Relaxed structures: Im-3m Na(110) on P213 CoSi(110)

9 cells of Na(110) on 4 of CoSi(110), with [1-11] along [1-12]; the film is strained by −1.4% and −1.4% in the plane and +1.3% along its normal. The learned potential PET-MAD placed the film on the substrate, for up to three pairs of terminations. DFT then relaxed up to 6 Å on each side of the interface, with the rest of the substrate held and the rest of the film rigid, and the same atoms of each slab alone.

The interface (Co64Na36Si64), relaxed in r2SCAN+rVV10:
164
Lattice="8.7518 6.1884 0 -8.7518 6.1884 0 0 0 35.84" pbc="T T F"
Si -6.101 6.063 6.543
Si -1.725 6.063 6.543
Si 2.651 6.063 6.543
Si 7.027 6.063 6.543
Si -2.636 3.649 7.1
Si 1.74 3.649 7.1
Co -3.891 5.526 7.116
Co 0.485 5.526 7.116
Co 4.861 5.526 7.116
Si -2.636 9.838 7.1
Si 1.74 9.838 7.1
Co 0.485 11.714 7.116
Co -0.487 3.165 7.759
Co 3.889 3.165 7.759
Co -0.487 9.353 7.759
Co 3.889 9.353 7.759
Co 1.746 1.526 7.93
Co -2.63 7.715 7.93
Co 1.746 7.715 7.93
Co 6.121 7.715 7.93
Si -0.402 1.011 8.435
Si -4.778 7.2 8.435
Si -0.402 7.2 8.435
Si 3.974 7.2 8.435
Co -6.1 5.308 8.677
Co -1.724 5.308 8.677
Co 2.652 5.308 8.677
Co 7.028 5.308 8.677
Si -3.966 4.651 9.188
Si 0.41 4.651 9.188
Si 4.786 4.651 9.188
Si 0.41 10.839 9.188
Si -1.781 3.07 9.552
Si 2.595 3.07 9.552
Si -1.781 9.258 9.552
Si 2.595 9.258 9.552
Co 0.465 2.43 10.148
Si -6.975 6.781 10.124
Si -2.599 6.781 10.124
Si 1.777 6.781 10.124
Si 6.153 6.781 10.124
Co -3.91 8.618 10.148
Co 0.465 8.618 10.148
Co 4.841 8.618 10.148
Co -4.842 6.191 10.797
Co -0.466 6.191 10.797
Co 3.909 6.192 10.797
Co 8.285 6.191 10.797
Co -2.649 4.641 11.044
Co 1.726 4.641 11.044
Co 6.102 4.641 11.044
Co 1.726 10.829 11.044
Co -1.725 2.203 11.683
Co 2.651 2.203 11.683
Si -4.786 4.063 11.671
Si -0.41 4.063 11.671
Si 3.966 4.063 11.671
Co -1.724 8.391 11.683
Co 2.651 8.391 11.683
Si -0.41 10.252 11.671
Si 0.41 1.547 12.247
Si -3.966 7.736 12.247
Si 0.41 7.736 12.247
Si 4.786 7.736 12.247
Si -6.154 6.188 12.635
Si -1.778 6.188 12.635
Si 2.598 6.188 12.635
Si 6.974 6.188 12.635
Si -2.603 3.67 13.232
Si 1.772 3.669 13.233
Co -3.916 5.541 13.225
Co 0.46 5.54 13.225
Co 4.836 5.539 13.224
Si -2.604 9.857 13.233
Si 1.773 9.858 13.231
Co 0.461 11.728 13.224
Co -0.458 3.093 13.853
Co 3.916 3.094 13.856
Co -0.458 9.282 13.855
Co 3.919 9.282 13.851
Co 1.724 1.542 14.121
Co -2.653 7.731 14.122
Co 1.722 7.731 14.118
Co 6.099 7.73 14.117
Si -0.416 0.961 14.768
Co -6.104 5.301 14.771
Co -1.729 5.3 14.772
Co 2.645 5.298 14.771
Co 7.023 5.297 14.769
Si -4.792 7.152 14.773
Si -0.417 7.151 14.772
Si 3.958 7.151 14.768
Si -3.972 4.664 15.348
Si 0.404 4.662 15.349
Si 4.781 4.662 15.346
Si 0.409 10.851 15.349
Si -1.784 3.093 15.709
Si 2.589 3.093 15.722
Si -1.78 9.282 15.716
Si 2.595 9.29 15.704
Co 0.453 2.436 16.258
Co -3.924 8.632 16.259
Co 0.459 8.631 16.257
Co 4.834 8.627 16.251
Si -6.957 6.736 16.439
Si -2.585 6.735 16.436
Si 1.785 6.727 16.428
Si 6.162 6.727 16.428
Co -4.817 6.219 16.991
Co -0.444 6.218 16.984
Co 3.93 6.214 16.978
Co 8.304 6.203 16.976
Co -2.69 4.572 17.17
Co 1.674 4.574 17.182
Co 6.059 4.569 17.171
Co 1.697 10.764 17.178
Co -1.725 2.211 17.795
Co 2.653 2.233 17.829
Si -4.811 4.101 17.835
Si -0.463 4.096 17.815
Si 3.917 4.108 17.814
Co -1.708 8.417 17.813
Co 2.665 8.404 17.77
Si -0.431 10.285 17.822
Si 0.414 1.604 18.365
Si -3.926 7.841 18.373
Si 0.461 7.825 18.384
Si 4.802 7.82 18.375
Na -1.898 6.112 19.619
Na 6.902 6.068 19.666
Na -6.207 6.222 19.703
Na 2.622 6.167 19.695
Na -2.585 3.181 20.399
Na 1.084 3.475 20.391
Na 2.367 9.345 20.375
Na 4.471 3.314 20.727
Na -1.023 9.07 20.654
Na 5.172 6.313 23.028
Na 0.45 11.146 23.222
Na -1.538 5.585 23.262
Na -5.366 7.001 23.256
Na 1.306 7.604 23.301
Na -0.571 2.128 23.356
Na -4.504 3.606 23.447
Na 2.353 4.277 23.543
Na -2.496 9.127 23.697
Na 1.369 1.496 26.351
Na -2.52 2.872 26.351
Na 4.287 3.559 26.351
Na 0.397 4.934 26.351
Na 7.204 5.622 26.351
Na -3.493 6.309 26.351
Na 3.314 6.997 26.351
Na -0.575 8.372 26.351
Na 2.342 10.435 26.351
Na -0.575 2.188 29.346
Na -4.465 3.563 29.346
Na 2.342 4.251 29.346
Na -1.548 5.626 29.346
Na 5.259 6.314 29.346
Na -5.437 7.001 29.346
Na 1.37 7.689 29.346
Na -2.52 9.064 29.346
Na 0.397 11.127 29.346

The strained slab of Im-3m Na(110) alone (Na36), relaxed in r2SCAN+rVV10:
36
Lattice="8.7518 6.1884 0 -8.7518 6.1884 0 0 0 22.4" pbc="T T F"
Na 1.375 1.491 6.707
Na -2.515 2.866 6.707
Na 4.292 3.554 6.707
Na 0.403 4.929 6.707
Na 7.21 5.616 6.707
Na -3.487 6.304 6.707
Na 3.32 6.992 6.707
Na -0.57 8.367 6.707
Na 2.347 10.43 6.707
Na -0.57 2.178 9.704
Na -4.459 3.554 9.704
Na 2.348 4.241 9.704
Na -1.542 5.616 9.704
Na 5.265 6.304 9.704
Na -5.432 6.992 9.704
Na 1.375 7.679 9.704
Na -2.515 9.055 9.704
Na 0.403 11.117 9.704
Na 1.376 1.486 12.698
Na -2.514 2.861 12.698
Na 4.293 3.548 12.698
Na 0.404 4.923 12.698
Na 7.211 5.611 12.698
Na -3.486 6.299 12.698
Na 3.321 6.986 12.698
Na -0.569 8.361 12.698
Na 2.349 10.424 12.698
Na -0.569 2.177 15.693
Na -4.458 3.552 15.693
Na 2.349 4.24 15.693
Na -1.541 5.615 15.693
Na 5.266 6.303 15.693
Na -5.431 6.99 15.693
Na 1.376 7.678 15.693
Na -2.513 9.053 15.693
Na 0.404 11.116 15.693
